Relaxed structures from a DFT study of 4H-SiC (P63mc) with Sn on 0.781% of the C sites (3.8×10²⁰ cm⁻³); periodic array of neutral dopants, site beside 4 Si (hexagonal), at the undoped r2SCAN lattice

They can include metastable forms, forms that only their symmetry keeps from distorting, and reference structures, such as a clean host or a free molecule. Many lattices were held, and may come from another functional.

A doped cell (127 C, 128 Si and 1 Sn atoms), relaxed in r2SCAN on the undoped crystal's lattice:
256
Lattice="12.3113 0 0 -6.1556 10.6619 0 0 0 20.1545" pbc="T T T"
Si 0.005 0.003 0.013
Si 3.085 -0.001 0.022
Si 6.148 -0.001 0.022
Si 9.229 0.003 0.013
Si -1.539 2.667 0.008
Si 1.542 2.672 0.022
Si 4.617 2.665 0.014
Si 7.691 2.672 0.022
Si -3.078 5.331 0.003
Si 0 5.331 0.003
Si 3.074 5.325 0.022
Si 6.16 5.325 0.022
Si -4.615 7.995 0.008
Si -1.539 7.996 0.003
Si 1.537 7.995 0.008
Si 4.617 7.991 0.013
C 0.001 0.001 1.897
C 9.233 0.001 1.897
C -1.539 2.667 1.893
C 1.538 2.67 1.903
C 4.617 2.665 1.897
C 7.695 2.67 1.903
C -3.077 5.332 1.89
C -0.001 5.332 1.89
C 3.073 5.329 1.903
C 6.16 5.329 1.903
C -4.615 7.995 1.893
C -1.539 7.995 1.89
C 1.537 7.995 1.893
C 4.617 7.995 1.897
C -3.074 10.659 1.903
C -0.004 10.659 1.903
Si -0.001 1.778 2.524
Si 3.078 1.777 2.526
Si 6.156 1.777 2.526
Si 9.234 1.778 2.524
Si -1.539 4.444 2.522
Si 1.535 4.445 2.528
Si 4.617 4.442 2.526
Si 7.699 4.445 2.528
Si -3.076 7.107 2.522
Si -0.001 7.107 2.522
Si 3.076 7.108 2.524
Si 6.157 7.108 2.524
Si -4.616 9.772 2.524
Si -1.539 9.769 2.528
Si 1.538 9.772 2.524
Si 4.617 9.773 2.522
C -0.001 1.778 4.414
C 3.078 1.777 4.416
C 6.156 1.777 4.416
C 9.234 1.778 4.414
C -1.539 4.444 4.414
C 1.535 4.445 4.415
C 4.617 4.443 4.416
C 7.698 4.445 4.415
C -3.076 7.107 4.414
C -0.002 7.107 4.414
C 3.076 7.108 4.414
C 6.157 7.108 4.414
C -4.616 9.772 4.414
C -1.539 9.769 4.415
C 1.538 9.772 4.414
C 4.617 9.773 4.412
Si 0 0 5.031
Si 9.233 0 5.031
Si -1.539 2.668 5.035
Si 1.538 2.668 5.033
Si 4.617 2.665 5.037
Si 7.696 2.668 5.033
Si -3.076 5.332 5.04
Si -0.002 5.332 5.04
Si 3.075 5.331 5.033
Si 6.159 5.331 5.033
Si -4.615 7.995 5.035
Si -1.539 7.995 5.04
Si 1.537 7.995 5.035
Si 4.617 7.996 5.031
Si -3.076 10.659 5.033
Si -0.002 10.659 5.033
C 0.003 0.002 6.915
C 9.231 0.002 6.915
C -1.539 2.67 6.919
C 1.538 2.671 6.915
C 4.617 2.665 6.921
C 7.695 2.671 6.915
C -3.077 5.332 6.927
C -0.001 5.332 6.927
C 3.073 5.329 6.915
C 6.16 5.329 6.915
C -4.613 7.994 6.919
C -1.539 7.995 6.927
C 1.535 7.994 6.919
C 4.617 7.993 6.915
C -3.074 10.659 6.915
C -0.004 10.659 6.915
Si 1.55 0.895 7.531
Si 4.617 0.888 7.549
Si 7.684 0.895 7.531
Si 10.772 0.893 7.537
Si 3.078 3.554 7.549
Si 6.156 3.554 7.549
Si 4.617 6.207 7.531
Si 3.074 8.883 7.537
Si 6.159 8.883 7.537
Si 0 3.554 7.554
Si 9.234 3.554 7.554
Si -1.539 6.219 7.559
Si 1.538 6.219 7.554
Si 7.695 6.219 7.554
Si -3.078 8.885 7.554
Si 0 8.885 7.554
C 1.563 0.903 9.407
C 4.617 0.89 9.44
C 7.67 0.903 9.407
C 10.772 0.893 9.424
C 0 3.554 9.45
C 3.079 3.553 9.44
C 6.154 3.553 9.44
C 9.233 3.554 9.45
C 1.539 6.219 9.45
C 4.617 6.191 9.407
C 7.694 6.219 9.45
C -3.078 8.885 9.45
C 0 8.885 9.45
C 3.074 8.883 9.424
C 6.16 8.883 9.424
C -1.539 6.219 9.453
Si 0.034 0.019 10.002
Si 9.2 0.019 10.002
Si 4.617 7.958 10.002
Si 3.082 0.005 10.063
Si 6.151 0.005 10.063
Si 1.545 2.667 10.063
Si 4.617 2.665 10.067
Si 7.688 2.667 10.063
Si 10.772 2.662 10.071
Si -3.079 5.33 10.076
Si 0.001 5.33 10.076
Si 3.08 5.325 10.063
Si 6.154 5.325 10.063
Si -1.539 7.997 10.076
Si 1.542 7.998 10.071
Si 7.692 7.998 10.071
C 0.054 0.031 11.857
C 9.179 0.031 11.857
C 4.617 7.934 11.857
C 3.083 0.006 11.952
C 6.15 0.006 11.952
C 1.546 2.667 11.952
C 4.617 2.665 11.957
C 7.687 2.667 11.952
C 10.772 2.66 11.969
C 0.001 5.33 11.966
C 3.08 5.324 11.952
C 6.153 5.324 11.952
C 9.232 5.33 11.966
C -1.539 7.998 11.966
C 1.543 7.999 11.969
C 7.69 7.999 11.969
Si 4.617 9.773 12.192
Si 0.014 1.778 12.583
Si 3.081 1.779 12.591
Si 6.152 1.779 12.591
Si 9.22 1.778 12.583
Si -1.539 4.441 12.598
Si 1.543 4.44 12.592
Si 4.617 4.438 12.591
Si 7.691 4.44 12.592
Si -3.079 7.109 12.598
Si 0.001 7.109 12.598
Si 3.083 7.095 12.583
Si 6.15 7.095 12.583
Si -4.609 9.784 12.583
Si -1.539 9.778 12.592
Si 1.531 9.784 12.583
C 3.086 1.782 14.493
C 6.148 1.782 14.493
C 0.054 1.859 14.489
C 9.179 1.859 14.489
C -1.539 4.445 14.493
C 1.537 4.444 14.489
C 4.617 4.433 14.493
C 7.697 4.444 14.489
C 3.033 7.02 14.489
C 6.2 7.02 14.489
C -3.076 7.107 14.493
C -0.002 7.107 14.493
C -4.518 9.779 14.489
C -1.539 9.771 14.489
C 1.441 9.779 14.489
Sn 4.617 9.773 14.482
Si 3.126 0.003 15.121
Si 6.108 0.003 15.121
Si -1.539 2.669 15.117
Si 1.566 2.705 15.121
Si 4.617 2.665 15.122
Si 7.668 2.705 15.121
Si -3.078 5.331 15.115
Si 0 5.331 15.115
Si 3.057 5.288 15.121
Si 6.177 5.288 15.121
Si -4.614 7.995 15.117
Si -1.539 7.997 15.115
Si 1.536 7.995 15.117
Si 0.31 0.179 15.261
Si 8.923 0.179 15.261
Si 4.617 7.638 15.261
C 3.086 0.006 17.019
C 6.147 0.006 17.019
C -1.539 2.665 17.007
C 1.548 2.67 17.019
C 4.617 2.665 17.017
C 7.685 2.67 17.019
C 0.001 5.33 17.006
C 3.079 5.321 17.019
C 6.155 5.321 17.019
C 9.233 5.33 17.006
C -4.617 7.997 17.007
C -1.539 7.997 17.006
C 1.539 7.997 17.007
C 0.053 0.031 17.11
C 9.18 0.031 17.11
C 4.617 7.935 17.11
Si 0.003 3.554 17.641
Si 9.23 3.554 17.641
Si -1.539 6.219 17.636
Si 1.54 6.216 17.641
Si 7.693 6.216 17.641
Si -3.076 8.888 17.641
Si -0.002 8.888 17.641
Si 1.573 0.908 17.705
Si 4.617 0.891 17.655
Si 7.66 0.908 17.705
Si 10.772 0.898 17.658
Si 3.08 3.553 17.655
Si 6.154 3.553 17.655
Si 4.617 6.179 17.705
Si 3.069 8.88 17.658
Si 6.164 8.88 17.658
C 4.617 0.89 19.547
C 10.772 0.891 19.548
C 0.002 3.553 19.537
C 3.079 3.553 19.547
C 6.155 3.553 19.547
C 9.232 3.553 19.537
C -1.539 6.219 19.531
C 1.541 6.219 19.537
C 7.693 6.219 19.537
C -3.078 8.887 19.537
C 0 8.887 19.537
C 3.076 8.884 19.548
C 6.157 8.884 19.548
C 1.558 0.9 19.579
C 7.675 0.9 19.579
C 4.617 6.197 19.579

A doped cell (127 C, 128 Si and 1 Sn atoms), relaxed in r2SCAN on the undoped crystal's lattice:
256
Lattice="12.3113 0 0 -6.1556 10.6619 0 0 0 20.1545" pbc="T T T"
Si 0 0 0.004
Si 3.079 0.001 0.003
Si 6.156 0.001 0.006
Si 9.232 0.001 0.003
Si -1.54 2.666 0.003
Si 1.54 2.666 0.003
Si 4.619 2.667 0.009
Si 7.692 2.667 0.009
Si -3.079 5.33 0.006
Si 0 5.333 0.002
Si 3.079 5.33 0.006
Si 6.156 5.328 0.009
Si -4.617 7.995 0.003
Si -1.537 7.996 0.002
Si 1.538 7.996 0.002
Si 4.617 7.995 0.003
C 0 0 1.887
C 3.079 0 1.888
C 6.156 0 1.889
C 9.232 0 1.888
C -1.54 2.667 1.888
C 1.54 2.667 1.888
C 4.618 2.666 1.892
C 7.693 2.666 1.892
C -3.078 5.331 1.889
C 0 5.333 1.886
C 3.078 5.331 1.889
C 6.156 5.329 1.892
C -4.616 7.995 1.888
C -1.537 7.995 1.886
C 1.537 7.995 1.886
C 4.616 7.995 1.888
Si 0 1.777 2.513
Si 3.079 1.778 2.516
Si 6.156 1.777 2.521
Si 9.232 1.778 2.516
Si -1.538 4.445 2.514
Si 1.538 4.445 2.514
Si 4.616 4.443 2.521
Si 7.695 4.443 2.521
Si -3.075 7.107 2.514
Si 0 7.108 2.518
Si 3.075 7.107 2.514
Si 6.156 7.106 2.516
Si -4.616 9.773 2.513
Si -1.537 9.771 2.514
Si 1.537 9.771 2.514
Si 4.616 9.773 2.513
C 0 1.779 4.403
C 3.079 1.778 4.406
C 6.156 1.776 4.413
C 9.232 1.778 4.406
C -1.538 4.449 4.403
C 1.538 4.449 4.403
C 4.616 4.443 4.413
C 7.695 4.443 4.413
C -3.072 7.106 4.403
C 0 7.108 4.411
C 3.072 7.106 4.403
C 6.156 7.106 4.406
C -4.615 9.773 4.403
C -1.534 9.769 4.403
C 1.534 9.769 4.403
C 4.615 9.773 4.403
Si 0 0 5.019
Si -1.539 2.675 5.015
Si 1.539 2.675 5.015
Si 4.617 2.665 5.034
Si 7.695 2.665 5.034
Si -3.076 5.332 5.032
Si 0 5.333 5.033
Si 3.076 5.332 5.032
Si 6.156 5.331 5.034
Si -4.609 7.992 5.015
Si -1.537 7.995 5.033
Si 1.537 7.995 5.033
Si 4.609 7.992 5.015
Si -3.07 10.657 5.015
Si 0 10.66 5.032
Si 3.07 10.657 5.015
C 0 0 6.913
C -1.541 2.684 6.891
C 1.541 2.684 6.891
C 4.617 2.666 6.921
C 7.694 2.666 6.921
C -3.076 5.332 6.92
C 0 5.333 6.922
C 3.076 5.332 6.92
C 6.156 5.33 6.921
C -4.601 7.985 6.891
C -1.537 7.995 6.922
C 1.537 7.995 6.922
C 4.601 7.985 6.891
C -3.061 10.654 6.891
C 0 10.66 6.92
C 3.061 10.654 6.891
Si 1.58 0.912 7.484
Si 4.621 0.888 7.548
Si 7.691 0.888 7.548
Si 10.732 0.912 7.484
Si 0 3.555 7.543
Si 3.079 3.557 7.548
Si 9.232 3.557 7.548
Si 4.614 6.216 7.548
Si 7.697 6.216 7.548
Si 6.156 8.838 7.484
Si -3.077 8.884 7.543
Si 3.077 8.884 7.543
Si 6.156 3.554 7.556
Si -1.539 6.22 7.555
Si 1.539 6.22 7.555
Si 0 8.885 7.555
C 1.596 0.922 9.345
C 10.715 0.922 9.345
C 6.156 8.818 9.345
C 4.621 0.889 9.443
C 7.69 0.889 9.443
C 0 3.554 9.445
C 3.08 3.558 9.443
C 9.231 3.558 9.443
C 4.615 6.216 9.443
C 7.696 6.216 9.443
C -3.078 8.885 9.445
C 3.078 8.885 9.445
C 6.156 3.554 9.451
C -1.539 6.219 9.451
C 1.539 6.219 9.451
C 0 8.885 9.451
Si 0 0 9.642
Si 3.086 -0.001 10.066
Si 6.156 0.002 10.073
Si 9.225 -0.001 10.066
Si -1.542 2.673 10.066
Si 1.542 2.673 10.066
Si 4.616 2.665 10.075
Si 7.695 2.665 10.075
Si 0 5.332 10.078
Si 3.079 5.33 10.073
Si 6.156 5.332 10.075
Si 9.232 5.33 10.073
Si -4.612 7.99 10.066
Si -1.538 7.996 10.078
Si 1.538 7.996 10.078
Si 4.612 7.99 10.066
Sn 0 0 11.919
C 3.175 0.004 11.966
C 6.156 0.005 11.96
C 9.136 0.004 11.966
C 1.591 2.748 11.966
C 4.619 2.667 11.967
C 7.692 2.667 11.967
C 10.721 2.748 11.966
C 0 5.337 11.97
C 3.083 5.328 11.96
C 6.156 5.328 11.967
C 9.229 5.328 11.96
C 4.571 7.91 11.966
C 7.74 7.91 11.966
C -1.534 7.994 11.97
C 1.534 7.994 11.97
Si 3.084 1.781 12.612
Si 6.156 1.778 12.597
Si 9.227 1.781 12.612
Si 4.618 4.442 12.597
Si 7.693 4.442 12.597
Si -1.567 4.481 12.598
Si 1.567 4.481 12.598
Si -3.059 7.064 12.598
Si 0 7.108 12.6
Si 3.059 7.064 12.598
Si 6.156 7.1 12.612
Si -1.491 9.779 12.598
Si 1.491 9.779 12.598
Si 0 2.128 12.732
Si -4.313 9.598 12.732
Si 4.313 9.598 12.732
C 3.073 1.774 14.511
C 6.156 1.777 14.496
C 9.238 1.774 14.511
C 4.617 4.442 14.496
C 7.695 4.442 14.496
C -1.544 4.451 14.5
C 1.544 4.451 14.5
C -3.073 7.099 14.5
C 0 7.108 14.496
C 3.073 7.099 14.5
C 6.156 7.113 14.511
C -1.529 9.774 14.5
C 1.529 9.774 14.5
C 0 1.84 14.587
C -4.562 9.742 14.587
C 4.562 9.742 14.587
Si 0 0 15.106
Si 6.156 0.003 15.129
Si 4.617 2.666 15.123
Si 7.694 2.666 15.123
Si 0 5.333 15.122
Si 3.08 5.33 15.129
Si 6.156 5.33 15.123
Si 9.231 5.33 15.129
Si -1.537 7.995 15.122
Si 1.537 7.995 15.122
Si 3.104 0.001 15.163
Si 9.208 0.001 15.163
Si -1.552 2.687 15.163
Si 1.552 2.687 15.163
Si -4.605 7.974 15.163
Si 4.605 7.974 15.163
C 0 0 17.006
C 3.09 0.006 17.038
C 6.156 0.003 17.016
C 9.222 0.006 17.038
C 1.55 2.673 17.038
C 4.619 2.667 17.013
C 7.693 2.667 17.013
C 10.762 2.673 17.038
C 0 5.331 17.01
C 3.081 5.329 17.016
C 6.156 5.329 17.013
C 9.231 5.329 17.016
C -1.539 7.996 17.01
C 1.539 7.996 17.01
C 4.616 7.983 17.038
C 7.696 7.983 17.038
Si 1.54 0.889 17.648
Si 10.771 0.889 17.648
Si 6.156 3.554 17.643
Si -1.54 6.219 17.641
Si 1.54 6.219 17.641
Si 0 8.886 17.641
Si 6.156 8.884 17.648
Si 4.622 0.894 17.655
Si 7.689 0.894 17.655
Si 0 3.557 17.65
Si 3.085 3.556 17.655
Si 9.226 3.556 17.655
Si 4.618 6.212 17.655
Si 7.693 6.212 17.655
Si -3.075 8.883 17.65
Si 3.075 8.883 17.65
C 1.538 0.888 19.538
C 4.62 0.892 19.543
C 7.692 0.892 19.543
C 10.773 0.888 19.538
C 0 3.556 19.539
C 3.082 3.555 19.543
C 6.156 3.554 19.536
C 9.229 3.555 19.543
C -1.54 6.219 19.533
C 1.54 6.219 19.533
C 4.618 6.215 19.543
C 7.693 6.215 19.543
C -3.076 8.884 19.539
C 0 8.886 19.533
C 3.076 8.884 19.539
C 6.156 8.886 19.538
